Relaxed structures from a DFT study of these cases:
- tricarbonyl(2,3-dimethylbutadiene)ruthenium adsorbed on a full inhibitor layer of butylphosphonic acid (bound by BuPO3H2 → PC4H10O3* + ½ H2; 5.6 per nm²) on bare TiN(100)
- the reaction [C4H10O3P]* + Ru(dmbd)(CO)3 → [C4H10O3P]Ru(dmbd)(CO)2* + CO (Ru(dmbd)(CO)3 = tricarbonyl(2,3-dimethylbutadiene)ruthenium) at a full inhibitor layer of butylphosphonic acid (bound by BuPO3H2 → PC4H10O3* + ½ H2; 5.6 per nm²) on bare TiN(100)
- the reaction Ru(dmbd)(CO)3 → Ru(CO)3* + dmbd* (Ru(dmbd)(CO)3 = tricarbonyl(2,3-dimethylbutadiene)ruthenium) at a full inhibitor layer of butylphosphonic acid (bound by BuPO3H2 → PC4H10O3* + ½ H2; 5.6 per nm²) on bare TiN(100)
- the reaction Ru(dmbd)(CO)3 → Ru(dmbd)(CO)2* + CO* (Ru(dmbd)(CO)3 = tricarbonyl(2,3-dimethylbutadiene)ruthenium) at a full inhibitor layer of butylphosphonic acid (bound by BuPO3H2 → PC4H10O3* + ½ H2; 5.6 per nm²) on bare TiN(100)
- tricarbonyl(2,3-dimethylbutadiene)ruthenium adsorbed on a full inhibitor layer of butylphosphonic acid (bound by BuPO3H2 → PC4H10O3* + ½ H2; 5.6 per nm²), less one molecule per cell, on bare TiN(100)
- the reaction Ru(dmbd)(CO)3 → Ru(dmbd)(CO)2* + CO* (Ru(dmbd)(CO)3 = tricarbonyl(2,3-dimethylbutadiene)ruthenium) at a full inhibitor layer of butylphosphonic acid (bound by BuPO3H2 → PC4H10O3* + ½ H2; 5.6 per nm²), less one molecule per cell, on bare TiN(100)
- the reaction Ru(dmbd)(CO)3 → Ru(CO)3* + dmbd* (Ru(dmbd)(CO)3 = tricarbonyl(2,3-dimethylbutadiene)ruthenium) at a full inhibitor layer of butylphosphonic acid (bound by BuPO3H2 → PC4H10O3* + ½ H2; 5.6 per nm²), less one molecule per cell, on bare TiN(100)

They can include metastable forms and reference structures, such as a clean host or a free molecule. Learned potentials proposed many of the starting structures, and made any amorphous part.

A slab (C36H90N80O27P9Ti80), relaxed in r2SCAN+rVV10 with the first 80 atoms held:
322
Lattice="13.3585 0 0 0 13.3585 0 0 0 30" pbc="T T F"
N 0 0 6
N 6.679 0 6
Ti 4.676 0.668 6
Ti 11.355 0.668 6
N 2.672 1.336 6
N 9.351 1.336 6
Ti 0.668 2.004 6
Ti 7.347 2.004 6
N 5.343 2.672 6
N 12.023 2.672 6
Ti 3.34 3.34 6
Ti 10.019 3.34 6
N 1.336 4.008 6
N 8.015 4.008 6
Ti 6.011 4.676 6
Ti 12.691 4.676 6
N 4.008 5.343 6
N 10.687 5.343 6
Ti 2.004 6.011 6
Ti 8.683 6.011 6
N 0 6.679 6
N 6.679 6.679 6
Ti 4.676 7.347 6
Ti 11.355 7.347 6
N 2.672 8.015 6
N 9.351 8.015 6
Ti 0.668 8.683 6
Ti 7.347 8.683 6
N 5.343 9.351 6
N 12.023 9.351 6
Ti 3.34 10.019 6
Ti 10.019 10.019 6
N 1.336 10.687 6
N 8.015 10.687 6
Ti 6.011 11.355 6
Ti 12.691 11.355 6
N 4.008 12.023 6
N 10.687 12.023 6
Ti 2.004 12.691 6
Ti 8.683 12.691 6
Ti 0 0 8.112
Ti 6.679 0 8.112
N 4.676 0.668 8.112
N 11.355 0.668 8.112
Ti 2.672 1.336 8.112
Ti 9.351 1.336 8.112
N 0.668 2.004 8.112
N 7.347 2.004 8.112
Ti 5.343 2.672 8.112
Ti 12.023 2.672 8.112
N 3.34 3.34 8.112
N 10.019 3.34 8.112
Ti 1.336 4.008 8.112
Ti 8.015 4.008 8.112
N 6.011 4.676 8.112
N 12.691 4.676 8.112
Ti 4.008 5.343 8.112
Ti 10.687 5.343 8.112
N 2.004 6.011 8.112
N 8.683 6.011 8.112
Ti 0 6.679 8.112
Ti 6.679 6.679 8.112
N 4.676 7.347 8.112
N 11.355 7.347 8.112
Ti 2.672 8.015 8.112
Ti 9.351 8.015 8.112
N 0.668 8.683 8.112
N 7.347 8.683 8.112
Ti 5.343 9.351 8.112
Ti 12.023 9.351 8.112
N 3.34 10.019 8.112
N 10.019 10.019 8.112
Ti 1.336 10.687 8.112
Ti 8.015 10.687 8.112
N 6.011 11.355 8.112
N 12.691 11.355 8.112
Ti 4.008 12.023 8.112
Ti 10.687 12.023 8.112
N 2.004 12.691 8.112
N 8.683 12.691 8.112
Ti 4.677 0.675 10.233
Ti 11.355 0.662 10.224
Ti 0.665 2.008 10.23
Ti 7.351 2.004 10.226
Ti 3.338 3.336 10.225
Ti 10.018 3.341 10.224
N 8.011 4.004 10.247
Ti 5.998 4.661 10.228
Ti 12.682 4.671 10.225
N 10.689 5.345 10.249
Ti 1.995 6.017 10.238
Ti 8.696 5.987 10.212
N 6.678 6.68 10.234
Ti 11.378 7.349 10.225
Ti 4.653 7.352 10.216
N 9.352 8.016 10.233
Ti 0.681 8.685 10.229
Ti 7.334 8.71 10.215
Ti 3.348 10.02 10.235
Ti 10.029 10.036 10.215
Ti 6.013 11.351 10.223
Ti 12.693 11.357 10.23
Ti 2.008 12.687 10.226
Ti 8.677 12.684 10.227
N 0.003 0.002 10.256
N 6.679 0 10.258
N 2.671 1.335 10.257
N 9.351 1.333 10.256
N 5.343 2.669 10.255
N 12.02 2.669 10.26
N 1.333 4.011 10.255
N 4.001 5.344 10.252
N 0.003 6.679 10.259
N 2.669 8.018 10.267
N 5.341 9.35 10.257
N 12.03 9.352 10.257
N 1.34 10.688 10.26
N 8.018 10.688 10.259
N 4.012 12.025 10.262
N 10.688 12.026 10.256
Ti 6.683 6.678 12.211
Ti 9.348 8.012 12.209
N 4.67 0.687 12.31
N 11.361 0.65 12.285
N 0.655 2.021 12.305
N 7.352 1.993 12.295
N 3.344 3.331 12.294
N 10.003 3.353 12.297
Ti 1.328 4.004 12.348
Ti 8.016 4.021 12.344
N 6.002 4.701 12.319
N 12.69 4.662 12.291
Ti 3.99 5.348 12.343
N 1.991 6.028 12.325
N 8.672 6.027 12.332
N 4.689 7.326 12.282
N 11.344 7.371 12.308
N 0.677 8.668 12.296
N 7.36 8.666 12.339
N 3.346 10.038 12.314
N 10.028 9.99 12.282
N 6.023 11.332 12.286
N 12.686 11.37 12.309
N 2.015 12.677 12.288
N 8.675 12.7 12.296
Ti 6.689 0.003 12.377
Ti 13.356 0.007 12.356
Ti 2.682 1.339 12.376
Ti 9.345 1.33 12.359
Ti 5.348 2.686 12.354
Ti 12.014 2.679 12.388
Ti 10.67 5.35 12.367
Ti 13.352 6.68 12.364
Ti 2.676 8.018 12.414
Ti 5.368 9.339 12.393
Ti 12.033 9.356 12.357
Ti 1.348 10.69 12.382
Ti 8.008 10.668 12.4
Ti 4.014 12.026 12.37
Ti 10.689 12.014 12.383
O 10.817 5.46 14.345
O 10.498 11.861 14.349
O 0.199 0.109 14.436
O 2.491 1.223 14.358
O 9.541 1.354 14.42
O 11.791 2.561 14.372
O 7.868 3.929 14.401
O 1.508 4.08 14.426
O 3.761 5.264 14.438
O 2.92 8.128 14.411
O 5.258 9.148 14.379
O 1.177 10.585 14.37
O 8.213 10.718 14.398
O 6.526 13.239 14.357
O 5.549 2.83 14.458
O 13.125 6.557 14.462
O 12.268 9.441 14.459
O 4.229 12.131 14.453
H 5.107 5.178 15.145
P 1.304 0.835 15.222
P 10.608 2.125 15.219
P 6.603 3.649 15.213
P 11.819 6.205 15.205
H 11.589 8.333 15.219
P 4.023 8.806 15.212
P 13.349 10.212 15.241
P 9.306 11.424 15.193
P 5.341 12.86 15.23
H 8.87 0.143 15.326
H 4.947 1.606 15.296
H 0.839 2.913 15.277
H 9.233 3.765 15.256
P 2.533 4.852 15.262
H 1.06 6.397 15.312
H 3.625 10.913 15.291
H 12.908 12.304 15.261
O 5.982 5.028 15.636
O 11.183 7.546 15.72
O 4.795 0.818 15.893
O 0.733 2.133 15.895
O 9.897 3.356 15.878
O 1.809 6.075 15.908
O 3.494 10.12 15.89
O 12.75 11.517 15.866
O 8.767 12.71 15.924
H 10.16 9.446 16.089
H 11.349 0.176 16.291
H 3.295 2.902 16.329
H 4.697 6.813 16.292
H 6.026 10.876 16.298
H 1.97 12.204 16.316
H 7.388 1.801 16.38
H 12.725 4.378 16.383
H 0.663 8.265 16.442
C 9.814 10.375 16.538
C 11.178 1.199 16.639
C 4.564 7.841 16.624
C 5.866 11.9 16.645
C 1.842 13.241 16.638
C 7.109 2.808 16.713
C 3.118 3.924 16.679
C 12.076 5.212 16.67
C 0.524 9.317 16.702
H 2.84 0.273 16.849
H 11.092 4.767 16.819
H 5.57 8.217 16.847
H 12.156 1.616 16.887
H 4.098 4.341 16.925
H 1.524 9.717 16.893
H 6.852 12.306 16.881
H 8.039 3.285 17.026
H 10.681 10.858 16.993
H 7.896 9.568 17.106
H 9.247 0.927 17.586
H 5.198 2.322 17.62
H 2.689 7.537 17.649
C 8.75 10.059 17.585
H 1.228 3.593 17.679
H 3.984 11.552 17.66
H 13.346 12.904 17.703
H 12.057 8.963 17.806
C 10.263 1.207 17.865
C 6.164 2.732 17.908
C 2.234 3.937 17.926
H 0.221 6.13 17.928
C 3.697 7.887 17.88
C 13.008 9.483 17.947
C 4.973 11.952 17.884
C 0.974 13.331 17.894
C 12.522 5.861 17.973
H 8.374 10.986 18.029
H 11.96 6.786 18.137
H 12.766 10.542 18.085
H 0.821 1.023 18.162
H 9.749 8.268 18.215
H 3.605 8.922 18.228
H 4.835 12.995 18.191
H 10.211 2.221 18.275
H 5.991 3.741 18.301
H 2.139 4.964 18.293
H 10.93 12.618 18.475
H 6.963 0.857 18.561
H 2.97 2.043 18.613
H 4.399 5.997 18.624
C 9.317 9.163 18.68
H 5.789 10.139 18.694
H 1.831 11.565 18.75
C 10.765 0.243 18.934
H 12.797 3.962 18.94
C 6.776 1.848 18.992
C 2.825 3.053 19.017
C 4.291 7.025 18.99
C 5.581 11.159 19.036
C 12.27 4.902 19.136
H 0.635 7.929 19.066
C 1.626 12.597 19.058
H 11.204 4.649 19.154
H 5.307 7.371 19.213
C 0.331 8.968 19.21
H 10.147 9.688 19.166
H 11.745 0.579 19.289
H 7.76 2.243 19.265
H 3.823 3.421 19.27
H 7.459 8.215 19.261
H 6.554 11.593 19.296
H 2.603 13.045 19.267
H 1.257 9.53 19.376
C 8.288 8.756 19.724
H 8.845 13.059 19.781
H 4.942 1.268 20.001
H 3.728 10.657 20.047
C 9.81 0.097 20.11
H 0.974 2.617 20.065
H 2.442 6.673 20.063
H 13.156 12.155 20.13
C 5.916 1.704 20.238
H 7.871 9.629 20.231
C 1.98 2.988 20.278
C 3.454 7.034 20.26
H 11.878 8.494 20.297
C 4.696 11.113 20.273
C 0.778 12.597 20.32
C 12.792 9.074 20.435
C 12.684 5.46 20.488
H 0.367 5.79 20.477
H 8.726 8.105 20.483
H 9.621 1.06 20.591
H 12.497 10.109 20.62
H 0.614 0.255 20.685
H 5.734 2.674 20.71
H 1.876 3.975 20.734
H 3.365 8.046 20.665
H 4.503 12.117 20.66
H 12.072 6.32 20.763
H 10.21 12.777 20.867
H 6.399 1.06 20.976
H 2.429 2.323 21.02
H 3.89 6.401 21.035
H 5.161 10.531 21.072
H 1.253 12.026 21.121
H 12.584 4.712 21.278
H 13.292 8.703 21.332

A slab (C44H100N80O29P9RuTi80), relaxed in r2SCAN+rVV10 with the first 80 atoms held:
343
Lattice="13.3585 0 0 0 13.3585 0 0 0 32.5" pbc="T T F"
N 0 0 6
N 6.679 0 6
Ti 4.676 0.668 6
Ti 11.355 0.668 6
N 2.672 1.336 6
N 9.351 1.336 6
Ti 0.668 2.004 6
Ti 7.347 2.004 6
N 5.343 2.672 6
N 12.023 2.672 6
Ti 3.34 3.34 6
Ti 10.019 3.34 6
N 1.336 4.008 6
N 8.015 4.008 6
Ti 6.011 4.676 6
Ti 12.691 4.676 6
N 4.008 5.343 6
N 10.687 5.343 6
Ti 2.004 6.011 6
Ti 8.683 6.011 6
N 0 6.679 6
N 6.679 6.679 6
Ti 4.676 7.347 6
Ti 11.355 7.347 6
N 2.672 8.015 6
N 9.351 8.015 6
Ti 0.668 8.683 6
Ti 7.347 8.683 6
N 5.343 9.351 6
N 12.023 9.351 6
Ti 3.34 10.019 6
Ti 10.019 10.019 6
N 1.336 10.687 6
N 8.015 10.687 6
Ti 6.011 11.355 6
Ti 12.691 11.355 6
N 4.008 12.023 6
N 10.687 12.023 6
Ti 2.004 12.691 6
Ti 8.683 12.691 6
Ti 0 0 8.112
Ti 6.679 0 8.112
N 4.676 0.668 8.112
N 11.355 0.668 8.112
Ti 2.672 1.336 8.112
Ti 9.351 1.336 8.112
N 0.668 2.004 8.112
N 7.347 2.004 8.112
Ti 5.343 2.672 8.112
Ti 12.023 2.672 8.112
N 3.34 3.34 8.112
N 10.019 3.34 8.112
Ti 1.336 4.008 8.112
Ti 8.015 4.008 8.112
N 6.011 4.676 8.112
N 12.691 4.676 8.112
Ti 4.008 5.343 8.112
Ti 10.687 5.343 8.112
N 2.004 6.011 8.112
N 8.683 6.011 8.112
Ti 0 6.679 8.112
Ti 6.679 6.679 8.112
N 4.676 7.347 8.112
N 11.355 7.347 8.112
Ti 2.672 8.015 8.112
Ti 9.351 8.015 8.112
N 0.668 8.683 8.112
N 7.347 8.683 8.112
Ti 5.343 9.351 8.112
Ti 12.023 9.351 8.112
N 3.34 10.019 8.112
N 10.019 10.019 8.112
Ti 1.336 10.687 8.112
Ti 8.015 10.687 8.112
N 6.011 11.355 8.112
N 12.691 11.355 8.112
Ti 4.008 12.023 8.112
Ti 10.687 12.023 8.112
N 2.004 12.691 8.112
N 8.683 12.691 8.112
Ti 4.676 0.674 10.233
Ti 11.355 0.661 10.226
Ti 0.666 2.01 10.231
Ti 7.352 2.005 10.223
Ti 3.337 3.336 10.225
Ti 10.019 3.341 10.224
N 8.013 4.004 10.248
Ti 6 4.659 10.221
Ti 12.685 4.675 10.227
N 4.001 5.343 10.249
N 10.69 5.346 10.247
Ti 1.993 6.016 10.238
Ti 8.695 5.986 10.211
N 6.679 6.68 10.232
Ti 11.378 7.348 10.225
Ti 4.655 7.35 10.215
N 9.353 8.015 10.234
Ti 0.677 8.683 10.23
Ti 7.335 8.711 10.214
Ti 3.347 10.022 10.238
Ti 10.029 10.037 10.216
Ti 6.014 11.351 10.222
Ti 12.694 11.357 10.232
Ti 2.006 12.687 10.226
Ti 8.679 12.684 10.229
N 0.003 0.002 10.258
N 6.679 0 10.257
N 2.67 1.335 10.258
N 9.352 1.333 10.258
N 5.343 2.668 10.255
N 12.021 2.67 10.259
N 1.334 4.011 10.258
N 0.003 6.679 10.264
N 2.67 8.018 10.263
N 5.34 9.35 10.252
N 12.029 9.353 10.257
N 1.34 10.686 10.261
N 8.019 10.689 10.26
N 4.011 12.025 10.261
N 10.689 12.026 10.258
Ti 6.683 6.679 12.208
Ti 9.345 8.013 12.21
N 4.67 0.686 12.31
N 11.36 0.651 12.288
N 0.656 2.024 12.307
N 7.353 1.99 12.289
N 3.343 3.33 12.294
N 10.005 3.355 12.295
N 6.002 4.7 12.303
N 12.69 4.664 12.293
Ti 3.999 5.344 12.338
N 1.995 6.03 12.326
N 8.673 6.027 12.33
N 4.69 7.325 12.284
N 11.337 7.37 12.308
N 0.676 8.668 12.298
N 7.36 8.666 12.337
N 3.344 10.032 12.324
N 10.027 9.991 12.282
N 6.024 11.332 12.282
N 12.687 11.37 12.311
N 2.014 12.676 12.289
N 8.677 12.701 12.302
Ti 6.69 -0.001 12.375
Ti 13.356 0.005 12.359
Ti 2.679 1.342 12.377
Ti 9.346 1.337 12.362
Ti 5.349 2.681 12.357
Ti 12.021 2.677 12.381
Ti 1.33 4.017 12.356
Ti 8.019 4.021 12.365
Ti 10.669 5.352 12.353
Ti 13.353 6.681 12.397
Ti 2.682 8.017 12.375
Ti 5.366 9.34 12.377
Ti 12.032 9.356 12.358
Ti 1.349 10.688 12.384
Ti 8.009 10.666 12.405
Ti 4.01 12.023 12.366
Ti 10.687 12.015 12.389
O 7.858 3.932 14.348
O 6.523 13.229 14.35
O 0.195 0.116 14.444
O 2.485 1.234 14.356
O 9.537 1.395 14.435
O 11.805 2.565 14.362
O 5.556 2.816 14.45
O 3.816 5.232 14.411
O 10.798 5.442 14.395
O 13.098 6.574 14.402
O 5.26 9.161 14.364
O 1.183 10.569 14.371
O 8.22 10.709 14.406
O 10.506 11.848 14.355
O 4.225 12.119 14.449
O 1.513 4.14 14.457
O 2.938 8.089 14.483
O 12.257 9.458 14.46
P 1.299 0.851 15.224
P 10.622 2.151 15.219
P 6.64 3.623 15.194
H 5.163 5.158 15.162
P 11.847 6.231 15.192
H 11.573 8.354 15.231
P 4.065 8.818 15.238
P 13.353 10.204 15.243
P 9.308 11.423 15.201
P 5.335 12.858 15.221
H 8.892 0.156 15.298
H 4.958 1.611 15.274
H 0.863 2.943 15.281
H 10.037 4.208 15.269
P 2.593 4.862 15.264
H 2.234 6.966 15.343
H 3.636 10.92 15.289
H 12.93 12.301 15.276
O 6.009 4.98 15.681
O 11.191 7.554 15.727
O 4.78 0.817 15.864
O 0.731 2.156 15.887
O 10.004 3.431 15.888
O 2.043 6.167 15.929
O 3.507 10.126 15.893
O 12.78 11.514 15.884
O 8.769 12.728 15.9
H 9.971 9.399 16.229
H 11.324 0.182 16.289
H 7.468 1.76 16.309
H 3.264 2.855 16.298
H 4.827 6.853 16.318
H 6.04 10.886 16.305
H 1.963 12.226 16.331
H 12.775 4.399 16.352
H 0.58 8.216 16.419
C 11.165 1.206 16.637
C 4.671 7.882 16.64
C 9.812 10.417 16.59
C 5.86 11.911 16.643
C 1.838 13.266 16.645
C 7.17 2.753 16.665
C 3.142 3.881 16.658
C 12.164 5.255 16.659
C 0.527 9.275 16.687
H 5.674 8.288 16.817
H 1.556 9.614 16.841
H 2.838 0.297 16.851
H 12.147 1.615 16.884
H 4.143 4.255 16.887
H 11.185 4.838 16.902
H 10.785 10.817 16.887
H 6.838 12.332 16.883
H 8.093 3.254 16.969
O 8.446 6.822 17.153
H 7.949 9.858 17.536
H 9.244 0.921 17.601
H 5.266 2.219 17.552
H 1.277 3.603 17.723
H 3.977 11.542 17.654
H 13.343 12.944 17.713
H 0.408 6.127 17.818
H 2.845 7.549 17.754
C 8.861 10.409 17.786
C 0.972 0.009 17.9
C 10.259 1.212 17.869
C 6.222 2.642 17.854
C 2.301 3.919 17.934
C 12.7 5.916 17.915
C 8.839 6.037 17.893
C 3.857 7.924 17.93
H 12.1 9.007 17.881
C 4.958 11.963 17.876
C 13.075 9.494 17.967
H 8.558 11.432 18.025
H 12.192 6.869 18.086
H 12.874 10.562 18.096
H 0.824 1.063 18.161
H 4.801 13.007 18.164
H 10.198 2.23 18.284
H 6.021 3.64 18.254
H 2.257 4.947 18.31
H 3.756 8.96 18.27
H 11.002 12.65 18.449
H 7.059 0.777 18.483
H 3.014 2.001 18.569
H 4.636 6.055 18.655
H 5.813 10.183 18.719
H 9.839 8.771 18.777
H 1.811 11.603 18.778
C 10.79 0.255 18.931
C 6.834 1.752 18.932
H 12.815 3.987 18.882
C 2.912 3.007 18.993
C 4.522 7.085 19.016
C 9.521 9.793 19.014
C 5.578 11.204 19.043
C 12.462 4.999 19.107
H 0.72 7.934 19.071
C 1.62 12.642 19.071
H 7.803 2.168 19.238
H 3.928 3.347 19.209
H 11.362 4.87 19.232
H 5.542 7.452 19.185
C 0.441 8.982 19.209
H 10.438 10.352 19.236
H 11.753 0.624 19.299
Ru 9.285 4.836 19.346
H 1.386 9.526 19.324
H 6.538 11.665 19.297
H 2.604 13.08 19.269
H 8.881 13 19.747
H 4.995 1.113 19.892
C 7.61 4.837 19.978
C 9.838 0.036 20.097
H 1.083 2.659 20.114
H 10.486 6.947 20.143
H 7.725 9.189 20.078
H 3.738 10.667 20.062
C 5.959 1.552 20.161
H 2.733 6.704 20.175
C 8.626 9.787 20.244
H 13.15 12.242 20.16
C 2.124 2.942 20.291
H 0.754 5.645 20.313
C 3.746 7.089 20.324
C 4.693 11.153 20.28
C 0.779 12.673 20.338
C 13.037 5.49 20.42
H 12.017 8.588 20.378
O 6.566 4.91 20.469
C 12.962 9.13 20.471
H 8.307 10.799 20.502
H 9.637 0.966 20.63
C 9.655 6.41 20.63
H 0.631 0.339 20.687
H 5.76 2.498 20.669
H 12.592 6.438 20.719
H 8.819 7.114 20.668
H 3.652 8.103 20.722
H 12.715 10.175 20.663
H 4.473 12.156 20.652
H 10.698 3.101 20.786
H 2.124 3.906 20.802
H 10.25 12.68 20.814
H 6.441 0.881 20.876
H 2.557 2.207 20.975
C 9.803 3.691 21.059
H 4.234 6.472 21.079
H 9.147 9.373 21.11
H 5.175 10.596 21.087
H 1.252 12.111 21.146
H 12.874 4.773 21.225
H 0.127 8.744 21.348
H 9.053 2.949 21.362
C 10.032 5.927 21.996
C 10.11 4.606 22.207
H 11.086 7.69 22.618
C 10.306 7.015 22.989
H 9.414 7.631 23.145
H 11.366 3.308 23.354
C 10.486 3.946 23.497
H 9.683 3.284 23.834
H 10.626 6.636 23.958
H 10.706 4.646 24.302
